Relaxed structures: Fm-3m LiF(100) on P63/mmc LiNbO2(0001)

7 cells of LiF(100) on 8 of LiNbO2(0001), with [011] along [2-1-10]; the film is strained by +3.3% and +2.2% in the plane and −1.5% along its normal. The learned potential PET-MAD placed the film on the substrate, for up to three pairs of terminations. DFT then relaxed up to 6 Å on each side of the interface, with the rest of the substrate held and the rest of the film rigid, and the same atoms of each slab alone.

The interface (63 F, 95 Li, 32 Nb and 64 O atoms), relaxed in r2SCAN+rVV10:
254
Lattice="-1.4481 2.5081 0 -17.3769 -10.0325 0 0 0 51.2" pbc="T T F"
Li -18.781 -7.502 6.785
Li -14.437 -4.994 6.785
Li -10.092 -2.486 6.785
Li -5.748 0.023 6.785
O -14.451 -6.673 7.619
O -10.107 -4.164 7.619
O -5.763 -1.656 7.619
O -1.418 0.852 7.619
O -17.396 -6.701 7.692
O -13.051 -4.193 7.692
O -8.707 -1.685 7.692
O -4.363 0.823 7.692
Nb -15.939 -5.859 8.943
Nb -11.595 -3.351 8.943
Nb -7.25 -0.843 8.943
Nb -2.906 1.665 8.943
Nb -17.364 -8.356 9.005
Nb -13.02 -5.847 9.005
Nb -8.675 -3.339 9.005
Nb -4.331 -0.831 9.005
O -17.36 -6.68 10.316
O -14.492 -6.695 10.282
O -13.016 -4.172 10.316
O -10.148 -4.187 10.282
O -8.672 -1.664 10.316
O -5.804 -1.679 10.282
O -4.328 0.844 10.316
O -1.46 0.829 10.282
Li -15.916 -7.519 11.549
Li -11.572 -5.011 11.549
Li -7.228 -2.503 11.549
Li -2.883 0.005 11.549
Li -14.48 -5.022 11.556
Li -10.136 -2.514 11.556
Li -5.792 -0.006 11.556
Li -1.448 2.502 11.556
O -17.377 -8.361 12.82
O -14.481 -8.36 12.82
O -13.033 -5.852 12.82
O -10.137 -5.852 12.82
O -8.688 -3.344 12.82
O -5.792 -3.344 12.82
O -4.344 -0.836 12.82
O -1.448 -0.836 12.82
Nb -15.929 -9.197 14.143
Nb -14.481 -6.688 14.143
Nb -11.585 -6.688 14.143
Nb -10.136 -4.18 14.143
Nb -7.24 -4.18 14.143
Nb -5.792 -1.672 14.143
Nb -2.896 -1.672 14.143
Nb -1.448 0.836 14.143
O -17.377 -8.361 15.467
O -14.481 -8.36 15.467
O -13.033 -5.852 15.467
O -10.137 -5.852 15.467
O -8.688 -3.344 15.467
O -5.792 -3.344 15.467
O -4.344 -0.836 15.467
O -1.448 -0.836 15.467
Li -15.929 -7.524 16.735
Li -13.033 -7.524 16.735
Li -11.585 -5.016 16.735
Li -8.688 -5.016 16.735
Li -7.24 -2.508 16.735
Li -4.344 -2.508 16.735
Li -2.896 0 16.735
Li 0 0 16.735
O -15.929 -9.197 18.003
O -14.481 -6.688 18.003
O -11.585 -6.688 18.003
O -10.136 -4.18 18.003
O -7.24 -4.18 18.003
O -5.792 -1.672 18.003
O -2.896 -1.672 18.003
O -1.448 0.836 18.003
Nb -17.377 -8.361 19.326
Nb -14.481 -8.36 19.326
Nb -13.033 -5.852 19.326
Nb -10.137 -5.852 19.326
Nb -8.688 -3.344 19.326
Nb -5.792 -3.344 19.326
Nb -4.344 -0.836 19.326
Nb -1.448 -0.836 19.326
O -15.929 -9.197 20.65
O -14.481 -6.688 20.65
O -11.585 -6.688 20.65
O -10.136 -4.18 20.65
O -7.24 -4.18 20.65
O -5.792 -1.672 20.65
O -2.896 -1.672 20.65
O -1.448 0.836 20.65
Li -15.92 -7.517 21.927
Li -13.033 -7.524 21.939
Li -11.57 -5.008 21.942
Li -8.695 -5.019 21.94
Li -7.237 -2.504 21.922
Li -4.357 -2.512 21.908
Li -2.898 0.003 21.897
Li -0.004 0.002 21.906
O -17.376 -8.354 23.191
O -14.478 -8.357 23.242
O -13.05 -5.861 23.224
O -10.13 -5.847 23.245
O -8.704 -3.35 23.201
O -5.785 -3.333 23.191
O -4.348 -0.827 23.153
O -1.436 -0.816 23.172
Nb -15.945 -9.202 24.521
Nb -11.594 -6.692 24.537
Nb -7.239 -4.175 24.504
Nb -5.775 -1.654 24.516
Nb -2.903 -1.663 24.465
Nb -1.453 0.847 24.505
Nb -14.481 -6.687 24.582
Nb -10.121 -4.169 24.582
O -13.024 -5.846 25.85
O -8.637 -3.311 25.818
O -4.311 -0.804 25.759
O -17.404 -8.37 25.851
O -15.983 -5.884 25.902
O -10.162 -5.866 25.914
O -5.788 -3.336 25.853
O -1.466 -0.825 25.853
Li -15.939 -7.534 26.841
Li -11.619 -5.037 26.788
Li -7.211 -2.487 26.759
Li -2.954 -0.012 26.773
Li -0.391 0.54 27.446
Li -14.014 -4.768 28.448
F -2.144 0.373 28.424
F -16.664 -8.074 28.483
F -14.426 -6.681 28.642
F -11.887 -5.196 28.571
F -7.024 -2.386 28.571
Li -6.363 -0.339 28.565
Li -11.334 -3.204 28.73
Li -9.06 -1.891 28.739
F -4.472 -0.922 28.697
Li -16.312 -6.133 28.846
F -9.47 -3.801 28.753
Li -3.988 1.013 28.851
Li -16.963 -8.161 30.532
Li -14.381 -6.656 30.637
F -16.362 -6.144 30.65
Li -11.969 -5.249 30.582
F -13.892 -4.693 30.57
F -11.432 -3.264 30.637
Li -6.961 -2.354 30.6
F -8.931 -1.819 30.635
F -6.466 -0.399 30.582
Li -1.899 0.551 30.552
F -1.476 2.463 30.616
Li -9.47 -3.802 30.679
Li -4.497 -0.939 30.652
F -3.949 1.043 30.651
F -16.892 -8.105 32.575
F -14.395 -6.659 32.574
Li -16.402 -6.148 32.573
F -11.939 -5.234 32.57
Li -13.903 -4.699 32.576
F -9.452 -3.796 32.589
Li -11.44 -3.272 32.586
F -6.966 -2.361 32.572
Li -8.925 -1.819 32.587
F -4.498 -0.939 32.575
Li -6.447 -0.39 32.581
F -1.995 0.501 32.578
Li -3.927 1.06 32.579
Li -1.473 2.473 32.567
Li -16.895 -8.099 34.534
Li -14.413 -6.665 34.534
F -16.378 -6.128 34.534
Li -11.931 -5.232 34.534
F -13.896 -4.695 34.534
Li -9.448 -3.799 34.534
F -11.413 -3.261 34.534
Li -6.966 -2.366 34.534
F -8.931 -1.828 34.534
Li -4.483 -0.932 34.534
F -6.449 -0.395 34.534
Li -2.001 0.501 34.534
F -3.966 1.038 34.534
F -1.484 2.471 34.534
F -16.895 -8.099 36.488
F -14.413 -6.665 36.488
Li -16.378 -6.128 36.488
F -11.931 -5.232 36.488
Li -13.896 -4.695 36.488
F -9.448 -3.799 36.488
Li -11.413 -3.261 36.488
F -6.966 -2.366 36.488
Li -8.931 -1.828 36.488
F -4.483 -0.932 36.488
Li -6.449 -0.395 36.488
F -2.001 0.501 36.488
Li -3.966 1.038 36.488
Li -1.484 2.471 36.488
Li -16.895 -8.099 38.442
Li -14.413 -6.665 38.442
F -16.378 -6.128 38.442
Li -11.931 -5.232 38.442
F -13.896 -4.695 38.442
Li -9.448 -3.799 38.442
F -11.413 -3.261 38.442
Li -6.966 -2.366 38.442
F -8.931 -1.828 38.442
Li -4.483 -0.932 38.442
F -6.449 -0.395 38.442
Li -2.001 0.501 38.442
F -3.966 1.038 38.442
F -1.484 2.471 38.442
F -16.895 -8.099 40.396
F -14.413 -6.665 40.396
Li -16.378 -6.128 40.396
F -11.931 -5.232 40.396
Li -13.896 -4.695 40.396
F -9.448 -3.799 40.396
Li -11.413 -3.261 40.396
F -6.966 -2.366 40.396
Li -8.931 -1.828 40.396
F -4.483 -0.932 40.396
Li -6.449 -0.395 40.396
F -2.001 0.501 40.396
Li -3.966 1.038 40.396
Li -1.484 2.471 40.396
Li -16.889 -8.097 42.365
Li -14.407 -6.663 42.365
F -16.378 -6.128 42.353
Li -11.924 -5.23 42.365
F -13.895 -4.695 42.353
Li -9.442 -3.797 42.365
F -11.413 -3.262 42.353
Li -6.96 -2.364 42.365
F -8.931 -1.829 42.353
Li -4.477 -0.93 42.365
F -6.448 -0.395 42.353
Li -1.995 0.503 42.365
F -3.966 1.038 42.353
F -1.483 2.471 42.353
F -16.893 -8.098 44.35
F -14.411 -6.665 44.35
Li -16.377 -6.13 44.271
F -11.929 -5.231 44.35
Li -13.894 -4.697 44.271
F -9.446 -3.798 44.35
Li -11.412 -3.264 44.271
F -6.964 -2.365 44.35
Li -8.929 -1.831 44.271
F -4.481 -0.932 44.35
Li -6.447 -0.397 44.271
F -1.999 0.502 44.35
Li -3.964 1.036 44.271
Li -1.482 2.469 44.271

The strained slab of Fm-3m LiF(100) alone (63 F and 63 Li atoms), relaxed in r2SCAN+rVV10:
126
Lattice="-1.4481 2.5081 0 -17.3769 -10.0325 0 0 0 28.8" pbc="T T F"
F -16.898 -8.085 6.552
F -14.417 -6.649 6.553
Li -16.382 -6.117 6.612
F -11.934 -5.217 6.553
Li -13.899 -4.683 6.613
F -9.451 -3.784 6.553
Li -11.417 -3.251 6.613
F -6.969 -2.351 6.553
Li -8.934 -1.818 6.612
F -4.487 -0.918 6.553
Li -6.45 -0.385 6.613
F -2.003 0.512 6.553
Li -3.971 1.051 6.612
Li -1.485 2.479 6.612
F -14.934 -8.62 8.534
Li -16.897 -8.093 8.522
F -12.451 -7.188 8.535
Li -14.419 -6.653 8.522
F -9.969 -5.755 8.535
Li -11.935 -5.22 8.523
F -7.486 -4.322 8.536
Li -9.451 -3.786 8.523
F -5.003 -2.889 8.536
Li -6.969 -2.354 8.522
Li -4.488 -0.919 8.523
Li -2.005 0.51 8.523
F -3.969 1.052 8.535
F -1.486 2.484 8.535
F -16.898 -8.085 10.49
Li -12.453 -7.189 10.491
F -14.417 -6.65 10.49
Li -16.383 -6.115 10.491
Li -9.971 -5.757 10.491
F -11.934 -5.217 10.49
F -9.451 -3.784 10.49
F -6.969 -2.35 10.49
Li -8.937 -1.816 10.491
F -4.486 -0.917 10.49
Li -6.454 -0.383 10.491
F -2.004 0.515 10.49
Li -3.972 1.05 10.491
Li -1.488 2.483 10.491
F -14.934 -8.621 12.449
Li -16.899 -8.083 12.449
F -12.452 -7.188 12.449
Li -14.417 -6.65 12.449
F -9.969 -5.754 12.449
Li -11.934 -5.217 12.449
F -7.487 -4.321 12.449
Li -9.452 -3.784 12.449
F -5.004 -2.888 12.449
Li -6.97 -2.35 12.449
F -2.522 -1.455 12.449
Li -4.487 -0.917 12.449
F -0.04 -0.021 12.449
Li -2.005 0.516 12.449
Li -14.934 -8.621 14.402
F -16.899 -8.083 14.402
Li -12.452 -7.188 14.402
F -14.417 -6.65 14.402
Li -9.969 -5.754 14.402
F -11.934 -5.217 14.402
Li -7.487 -4.321 14.402
F -9.452 -3.784 14.402
Li -5.004 -2.888 14.402
F -6.97 -2.35 14.402
Li -2.522 -1.455 14.402
F -4.487 -0.917 14.402
Li -0.04 -0.021 14.402
F -2.005 0.516 14.402
F -14.934 -8.621 16.356
Li -16.899 -8.083 16.356
F -12.452 -7.188 16.356
Li -14.417 -6.65 16.356
F -9.969 -5.754 16.356
Li -11.934 -5.217 16.356
F -7.487 -4.321 16.356
Li -9.452 -3.784 16.356
F -5.004 -2.888 16.356
Li -6.97 -2.35 16.356
F -2.522 -1.455 16.356
Li -4.487 -0.917 16.356
F -0.04 -0.021 16.356
Li -2.005 0.516 16.356
Li -14.934 -8.621 18.31
F -16.899 -8.083 18.31
Li -12.452 -7.188 18.31
F -14.417 -6.65 18.31
Li -9.969 -5.754 18.31
F -11.934 -5.217 18.31
Li -7.487 -4.321 18.31
F -9.452 -3.784 18.31
Li -5.004 -2.888 18.31
F -6.97 -2.35 18.31
Li -2.522 -1.455 18.31
F -4.487 -0.917 18.31
Li -0.04 -0.021 18.31
F -2.005 0.516 18.31
F -14.934 -8.621 20.267
Li -16.893 -8.081 20.28
F -12.451 -7.188 20.267
Li -14.41 -6.648 20.28
F -9.969 -5.755 20.267
Li -11.928 -5.215 20.28
F -7.486 -4.321 20.267
Li -9.446 -3.782 20.28
F -5.004 -2.888 20.267
Li -6.963 -2.348 20.28
F -2.522 -1.455 20.267
Li -4.481 -0.915 20.28
F -0.039 -0.022 20.267
Li -1.998 0.518 20.28
Li -16.38 -6.115 22.186
Li -13.898 -4.682 22.186
Li -11.415 -3.249 22.186
Li -8.933 -1.815 22.186
Li -6.451 -0.382 22.186
Li -3.968 1.051 22.186
Li -1.486 2.484 22.186
F -16.897 -8.082 22.264
F -14.415 -6.649 22.264
F -11.932 -5.216 22.264
F -9.45 -3.783 22.264
F -6.967 -2.35 22.264
F -4.485 -0.916 22.264
F -2.003 0.517 22.264
